Relaxed crystal structures

PdBi (P63/mmc), relaxed in PBE:
{"group": "P6_3/mmc", "cell": {"a": 4.318, "c": 5.763}, "sites": [["Pd", "2a", 0, 0, 0], ["Bi", "2c", "1/3", "2/3", 0.25]]}

LaPt (P63/mmc), relaxed in PBE:
{"group": "P6_3/mmc", "cell": {"a": 4.645, "c": 5.768}, "sites": [["Pt", "2a", 0, 0, 0], ["La", "2c", "1/3", "2/3", 0.25]]}
